Relaxed point defects in BiGaO4 (Cmmm)

Each is one defect in a periodic cell, named by the atoms that it adds and removes. Nearby atoms may have rearranged, and its site needn't be the most stable one. Unless it was free, the lattice is the bulk crystal's, which may come from another functional.

One O vacancy (Bi12Ga12O47, charge +1, atomic moments summing to 0.9 μB), loosely relaxed in HSE06:
71
Lattice="0 0 9.6528 -6.5535 -6.6858 3.2176 9.8303 -3.3429 0" pbc="T T T"
O 6.541 -5.338 1.615
O 3.261 -4.696 1.618
Ga -0.009 -3.351 1.622
Ga 6.482 -3.356 1.633
O 3.199 -1.926 1.602
O 0.051 -1.384 1.64
O -2.23 -6.699 3.216
Bi -0.039 -6.693 3.219
O 2.04 -6.719 3.216
O 4.492 -6.693 3.216
Bi -3.273 -3.357 3.22
O -1.221 -3.352 3.221
O 1.194 -3.381 3.223
Bi 3.255 -3.336 3.22
O 5.324 -3.328 3.223
O 7.767 -3.336 3.199
O 3.334 -8.651 4.844
O -0.078 -8.042 4.826
Ga 3.296 -6.674 4.81
O -0.075 -5.34 4.82
O 6.556 -5.33 4.821
O -3.322 -4.759 4.819
O 3.271 -4.71 4.819
Ga -0.003 -3.338 4.822
Ga 6.581 -3.348 4.825
O 3.255 -1.978 4.826
O 0.024 -1.361 4.824
Ga -3.069 -6.689 5.007
Bi -6.534 -6.679 6.439
O -4.446 -6.675 6.44
Bi 0.075 -6.689 6.445
O 2.112 -6.691 6.423
O 4.504 -6.671 6.433
O -1.217 -3.359 6.424
O 1.197 -3.379 6.418
Bi -3.272 -3.343 6.435
Bi 3.257 -3.344 6.43
O 5.324 -3.326 6.429
O 7.767 -3.335 6.45
O -1.985 -6.702 6.52
O 3.307 -8.653 8.044
O 0.067 -8.061 8.042
Ga -3.293 -6.686 8.043
Ga 3.335 -6.676 8.042
O 0.046 -5.323 8.046
O 6.545 -5.323 8.044
O -3.263 -4.711 8.043
O 3.264 -4.695 8.041
Ga -0.009 -3.358 8.032
Ga 6.482 -3.361 8.024
O 3.198 -1.931 8.048
O 0.051 -1.39 8.012
Bi -6.535 -6.683 9.648
O -4.447 -6.675 9.647
O -1.985 -6.7 9.568
Bi 0.073 -6.695 9.641
O 2.11 -6.68 9.666
O 4.499 -6.673 9.655
O 1.188 -3.364 9.661
Bi 9.644 -3.356 9.651
Bi -3.276 -3.35 9.652
O -1.217 -3.322 9.659
Bi 3.239 -3.335 9.653
O 5.273 -3.321 9.658
O 7.628 -3.337 9.657
Ga -3.07 -6.693 11.08
O 3.333 -8.652 11.24
O -0.078 -8.045 11.265
Ga 3.292 -6.674 11.278
O -0.078 -5.339 11.264
O -3.319 -4.761 11.271

One O vacancy (Bi12Ga12O47), loosely relaxed in HSE06:
71
Lattice="0 0 9.6528 -6.5535 -6.6858 3.2176 9.8303 -3.3429 0" pbc="T T T"
O 6.552 -5.342 1.618
O 3.271 -4.706 1.608
Ga 6.575 -3.354 1.603
Ga -0.006 -3.33 1.634
O 3.197 -1.93 1.603
O -0.021 -1.413 1.715
O -2.234 -6.702 3.216
Bi -0.036 -6.69 3.217
O 2.039 -6.689 3.214
O 4.481 -6.72 3.213
Bi -3.283 -3.364 3.222
O -1.234 -3.395 3.238
O 1.205 -3.409 3.234
Bi 3.264 -3.353 3.221
O 5.325 -3.33 3.206
O 7.737 -3.332 3.224
O -0.066 -8.041 4.828
Ga 3.279 -6.695 4.828
O -0.081 -5.346 4.817
O 6.54 -5.337 4.82
O -3.359 -4.769 4.819
O 3.292 -4.725 4.823
Ga -0.005 -3.341 4.82
Ga 6.556 -3.346 4.826
O 3.257 -1.982 4.824
O 0.008 -1.366 4.822
O 3.256 -8.617 4.914
Ga -3.088 -6.692 5.009
Bi 3.27 -10.021 6.44
O -4.458 -6.683 6.441
Bi 0.066 -6.676 6.449
O 2.097 -6.649 6.448
O 4.503 -6.648 6.449
O -1.23 -3.406 6.4
O 1.207 -3.401 6.405
Bi -3.278 -3.348 6.434
Bi 3.265 -3.35 6.43
O 5.326 -3.323 6.445
O 7.74 -3.33 6.426
Bi 9.824 -3.345 6.428
O -1.993 -6.7 6.518
O -0.019 -1.421 7.939
O 3.299 -8.653 8.046
O 0.045 -8.048 8.045
Ga -3.314 -6.691 8.043
Ga 3.331 -6.676 8.047
O 0.025 -5.302 8.045
O 6.573 -5.324 8.041
O -3.274 -4.714 8.045
O 3.271 -4.688 8.049
Ga -0.007 -3.335 8.017
Ga 6.577 -3.357 8.052
O 3.194 -1.929 8.052
O -4.457 -6.685 9.647
O -1.993 -6.695 9.57
Bi 0.064 -6.672 9.639
O 2.097 -6.64 9.644
O 4.51 -6.646 9.644
Bi -3.265 -3.343 9.649
O -1.21 -3.35 9.661
O 1.204 -3.329 9.663
Bi 3.27 -3.334 9.654
O 5.324 -3.318 9.658
O 7.766 -3.334 9.656
Bi 0.033 -0.015 9.653
Ga -3.091 -6.693 11.079
O 3.266 -8.619 11.169
O -0.068 -8.037 11.259
Ga 3.283 -6.695 11.259
O -0.08 -5.327 11.267
O -3.337 -4.764 11.268

One interstitial Cu atom (Bi8CuGa8O32, net moment 1 μB), relaxed in r2SCAN with the lattice free:
49
Lattice="-6.6679 -0.0197 -6.4505 -0.0231 -6.7475 6.4535 -13.3862 -13.5357 12.9114" pbc="T T T"
O -6.689 -1.408 -4.756
Ga -6.756 -3.346 -1.571
O -10.043 -4.762 -1.525
O -5.441 -3.248 0.002
Bi -3.334 -3.238 -0.011
O -6.687 -5.399 1.538
O -3.374 -4.742 1.537
Ga -9.973 -6.818 1.586
O -13.449 -8.14 1.79
O -8.771 -6.676 3.234
Bi -6.693 -6.665 3.232
O -4.597 -6.671 3.232
Bi -3.366 -3.478 3.231
O -1.283 -3.47 3.231
O -10.038 -8.757 4.769
O -6.714 -8.156 4.767
Ga -13.291 -10.208 4.887
Ga -3.461 -6.701 4.88
O -16.72 -11.624 5.013
O -2.162 -6.869 6.425
O -12.134 -10.016 6.465
Bi -10.026 -10.005 6.478
O -7.925 -10.022 6.494
Bi -6.728 -6.905 6.474
O -4.618 -6.892 6.461
O -13.395 -12.07 7.901
O -10.05 -11.603 7.912
Ga -16.824 -13.489 8.041
Ga -6.62 -10.187 8.034
O -3.368 -8.736 8.15
Cu -15.065 -15.22 9.688
O -15.491 -13.411 9.69
O -11.158 -13.336 9.688
Bi -13.219 -13.13 9.688
Bi -10.219 -10.54 9.689
O -7.97 -10.269 9.688
O -5.491 -10.219 9.685
O -16.67 -15.567 11.129
O -13.48 -14.89 11.13
Ga -9.995 -13.566 11.335
O -6.711 -12.147 11.379
O -14.619 -16.791 12.882
Bi -13.421 -13.673 12.898
O -11.312 -13.665 12.911
O -8.855 -13.636 12.947
Ga -13.473 -16.861 14.492
O -9.995 -15.545 14.706
O -12.298 -17.098 16.141
O -13.418 -18.818 17.929
